Relaxed surfaces of La11V4O26 (P-1)

Miller indices refer to the conventional cell with roughly a = 7.1 Å, b = 10.3 Å, c = 10.4 Å, alpha = 77.3°, beta = 71.4°, gamma = 69.8°. A slab's termination, or an adsorbate's site, needn't be the most stable one. Unless it was free, the lattice is the bulk crystal's, which may come from another functional.

A (010) slab with O added as an adsorbate (La11O27V4, net moment 1 μB), relaxed in RPBE with the first 27 atoms held:
42
Lattice="7.1835 0 0 -3.3425 9.9602 0 0 0 24.5079" pbc="T T F"
O -0.716 6.083 6.93
O 4.811 0.715 7.057
O -2.157 8.425 7.314
La 2.584 0.702 7.819
La 5.918 2.658 7.756
O 2.745 6.126 7.772
La 2.672 8.785 7.78
O 3.432 3.17 7.884
V -1.046 7.265 8.009
O 0.185 0.89 8.364
O 0.728 4.073 8.424
V 2.432 4.576 8.388
O 0.291 8.403 8.396
O -1.41 6.644 9.651
O 5.801 2.708 10.017
O 2.713 0.806 10.111
O 2.632 8.731 10.106
O 2.7 4.718 10.188
La 0.12 0.727 10.781
La 0.042 4.688 10.763
La 0.239 8.721 11.004
La 3.778 2.793 11.245
La 3.701 6.754 11.227
O 1.121 2.763 11.82
O 1.107 6.675 11.897
O -2.154 8.711 11.901
O 5.203 4.774 11.991
O 5.213 0.864 12.248
O 3.059 3.343 13.533
O 3.705 6.692 13.508
V 1.379 2.908 13.6
O 0.169 9.142 13.603
V 4.879 0.273 13.93
O 1.077 1.39 14.249
O 0.39 4.208 14.161
La 1.321 6.772 14.332
La -2.16 8.637 14.27
La 4.972 4.882 14.418
O 2.668 9.098 14.592
O -0.945 6.774 14.922
O 4.612 1.49 14.988
O 3.128 5.869 15.609

A (010) slab with CO added as an adsorbate (CLa11O27V4, net moment 1 μB), relaxed in RPBE with the first 27 atoms held:
43
Lattice="7.1835 0 0 -3.3425 9.9602 0 0 0 24.5079" pbc="T T F"
O -0.716 6.083 6.93
O 4.811 0.715 7.057
O -2.157 8.425 7.314
La 2.584 0.702 7.819
La 5.918 2.658 7.756
O 2.745 6.126 7.772
La 2.672 8.785 7.78
O 3.432 3.17 7.884
V -1.046 7.265 8.009
O 0.185 0.89 8.364
O 0.728 4.073 8.424
V 2.432 4.576 8.388
O 0.291 8.403 8.396
O -1.41 6.644 9.651
O 5.801 2.708 10.017
O 2.713 0.806 10.111
O 2.632 8.731 10.106
O 2.7 4.718 10.188
La 0.12 0.727 10.781
La 0.042 4.688 10.763
La 0.239 8.721 11.004
La 3.778 2.793 11.245
La 3.701 6.754 11.227
O 1.121 2.763 11.82
O 1.107 6.675 11.897
O -2.154 8.711 11.901
O 5.203 4.774 11.991
O 5.234 0.848 12.346
V 1.381 2.915 13.605
O 3.071 3.39 13.581
O 3.64 6.611 13.631
O 0.191 9.049 13.603
V 4.869 0.225 13.988
O 0.394 4.291 14.134
O 1.07 1.379 14.238
La 1.256 6.796 14.2
La -2.189 8.657 14.227
La 5.07 4.847 14.299
O 2.641 9.029 14.684
O -0.973 6.778 14.928
O 4.532 1.405 15.063
C 3.649 4.778 17.052
O 3.2 4.661 18.104

A (010) slab with H added as an adsorbate (HLa11O26V4), relaxed in RPBE with the first 27 atoms held:
42
Lattice="7.1835 0 0 -3.3425 9.9602 0 0 0 24.5079" pbc="T T F"
O -0.716 6.083 6.93
O 4.811 0.715 7.057
O -2.157 8.425 7.314
La 2.584 0.702 7.819
La 5.918 2.658 7.756
O 2.745 6.126 7.772
La 2.672 8.785 7.78
O 3.432 3.17 7.884
V -1.046 7.265 8.009
O 0.185 0.89 8.364
O 0.728 4.073 8.424
V 2.432 4.576 8.388
O 0.291 8.403 8.396
O -1.41 6.644 9.651
O 5.801 2.708 10.017
O 2.713 0.806 10.111
O 2.632 8.731 10.106
O 2.7 4.718 10.188
La 0.12 0.727 10.781
La 0.042 4.688 10.763
La 0.239 8.721 11.004
La 3.778 2.793 11.245
La 3.701 6.754 11.227
O 1.121 2.763 11.82
O 1.107 6.675 11.897
O -2.154 8.711 11.901
O 5.203 4.774 11.991
O 5.218 0.842 12.269
O 3.055 3.356 13.532
O 3.683 6.698 13.5
V 1.372 2.924 13.598
O 0.183 9.09 13.592
V 4.877 0.231 13.946
O 0.377 4.239 14.117
O 1.054 1.408 14.244
La -2.164 8.652 14.241
La 1.339 6.734 14.321
La 4.925 4.938 14.405
O 2.657 9.056 14.645
O -0.969 6.776 14.933
O 4.555 1.432 14.999
H 2.94 5.542 15.734
